Relaxed structures: P-4m2 Si3Ge(112) [diamond structure (110)] on F-43m SiGe(110)

1 cell of Si3Ge(112) on 2 of SiGe(110), with [1-10] along [001]; the film is strained by +1.1% and +0.9% in the plane and −0.5% along its normal. The learned potential PET-MAD placed the film on the substrate, for up to three pairs of terminations. DFT then relaxed up to 6 Å on each side of the interface, with the rest of the substrate held and the rest of the film rigid, and the same atoms of each slab alone.

The strained slab of P-4m2 Si3Ge(112) [diamond structure (110)] alone (Ge12H4Si36), relaxed in r2SCAN+rVV10:
52
Lattice="0 5.5305 0 -7.8213 0 0 0 0 36" pbc="T T F"
Ge -3.957 1.151 6.66
Si 0 1.333 6.921
Si -2.029 2.342 7.486
Si -5.832 2.403 7.511
Si -3.954 0.088 8.891
Si -5.852 4.215 8.94
Ge -2.007 4.21 8.908
Si -7.816 5.515 8.852
Si -3.926 1.401 10.844
Ge -0.021 1.371 10.828
Si -5.866 2.763 10.837
Si -1.991 2.764 10.864
Si -3.899 0.02 12.767
Ge -5.874 4.171 12.789
Si -1.978 4.158 12.775
Si -0.045 5.524 12.796
Ge -3.928 1.405 14.718
Si -0.032 1.393 14.703
Si -5.92 2.759 14.725
Si -1.953 2.785 14.696
Si -0.007 0.02 16.625
Si -5.907 4.158 16.632
Ge -1.982 4.171 16.646
Si -3.974 5.524 16.653
Si -3.961 1.393 18.56
Ge -0.036 1.405 18.575
Si -5.882 2.785 18.553
Si -2.028 2.759 18.582
Si -3.936 0.02 20.482
Ge -5.911 4.171 20.503
Si -2.015 4.158 20.489
Si -0.082 5.524 20.511
Ge -3.965 1.405 22.432
Si -0.068 1.393 22.418
Si -5.957 2.759 22.439
Si -1.99 2.785 22.411
Si -0.029 0.011 24.327
Si -5.927 4.154 24.34
Ge -2.006 4.171 24.358
Si -3.997 5.525 24.367
Si -3.969 1.397 26.259
Ge -0.047 1.395 26.283
Si -5.896 2.771 26.253
Si -2.033 2.752 26.287
Si -3.941 0.01 28.154
Ge -5.902 4.183 28.17
Si -2.025 4.172 28.156
Si -0.076 5.484 28.187
H -0.075 0.813 29.409
H -3.931 0.858 29.384
H -5.876 3.294 29.427
H -2.054 3.339 29.397
